Relaxed structures: Al0.25Ga0.75As/In0.625Al0.125Ga0.25P on GaAs(001)

Each layer is strained to the substrate's lattice, and an alloy is one quasirandom cell.

A superlattice of the two layers (Al11As24Ga24In13P24), relaxed in r2SCAN:
96
Lattice="7.9917 0 0 0 7.9917 0 0 0 34.3378" pbc="T T T"
Ga 4.046 0 0.676
Ga 4.042 3.995 0.696
Ga 7.945 3.995 0.671
Al 7.951 7.99 0.652
As 1.994 0.002 2.043
As 6.006 0 2.136
As 1.992 3.994 2.059
As 6 3.995 2.152
Al 1.997 1.994 3.484
Al 1.997 5.998 3.482
Ga 5.995 1.994 3.554
Ga 5.995 5.997 3.553
As 0.018 1.996 4.942
As 3.978 1.997 4.939
As 0.017 5.995 4.939
As 3.979 5.994 4.937
Ga 0.005 3.998 6.365
Ga 3.992 3.997 6.364
Ga 0.004 7.99 6.364
Ga 3.991 7.99 6.365
As 1.996 0.002 7.791
As 5.996 0 7.782
As 1.999 3.994 7.793
As 5.994 3.996 7.785
Al 1.994 1.997 9.211
Ga 5.996 1.997 9.212
Ga 1.995 5.995 9.208
Ga 5.996 5.995 9.21
As 0.004 1.994 10.64
As 3.991 1.988 10.625
As 0.002 5.998 10.64
As 3.994 6.002 10.626
Ga 3.992 3.995 12.028
Al 0.008 0.001 12.07
Ga 3.994 0 12.069
Ga 0.005 3.997 12.061
As 5.975 3.997 13.449
As 1.998 0 13.513
As 2.018 3.997 13.481
As 5.996 7.99 13.481
Al 2.02 2.014 14.924
Ga 5.975 2.014 14.884
Al 2.021 5.979 14.926
Ga 5.975 5.978 14.885
As 7.971 2.079 16.281
As 7.971 5.912 16.283
As 4.02 1.99 16.36
As 4.022 6.004 16.363
Al 4.041 0.003 17.813
In 7.935 0.001 17.834
Ga 4.035 3.995 17.779
Ga 7.942 3.995 17.785
P 1.995 3.997 19.011
P 2.109 0.001 19.136
P 5.983 4.002 19.203
P 5.868 0.003 19.334
In 2.031 2.041 20.6
Ga 5.952 2.042 20.617
In 2.036 5.953 20.602
Al 5.957 5.963 20.62
P 7.894 2.002 21.967
P 7.897 5.993 21.966
P 4.086 2.106 22.087
P 4.093 5.884 22.087
In 4.024 -0.001 23.521
In 7.959 0.001 23.514
Ga 4.035 3.995 23.513
In 7.969 3.997 23.515
P 2.115 3.995 24.909
P 1.994 0 25.035
P 5.888 3.996 24.957
P 5.993 7.99 25.084
In 2.042 2.039 26.538
In 5.953 2.04 26.544
In 5.953 5.95 26.546
In 2.043 5.951 26.539
P 7.983 2.117 28.028
P 7.983 5.872 28.029
P 4.009 1.998 28.158
P 4.01 5.993 28.161
In 7.95 0 29.424
Al 4.029 0.002 29.476
Ga 4.018 3.994 29.472
Ga 7.955 3.993 29.455
P 1.987 3.995 30.711
P 2.084 0 30.781
P 5.988 3.996 30.874
P 5.903 0 30.95
In 2.008 2.018 32.269
Ga 5.976 2.017 32.261
In 2.01 5.973 32.27
Al 5.977 5.978 32.26
P 4.095 2.014 33.711
P 7.886 2.001 33.682
P 4.099 5.977 33.711
P 7.885 5.989 33.681
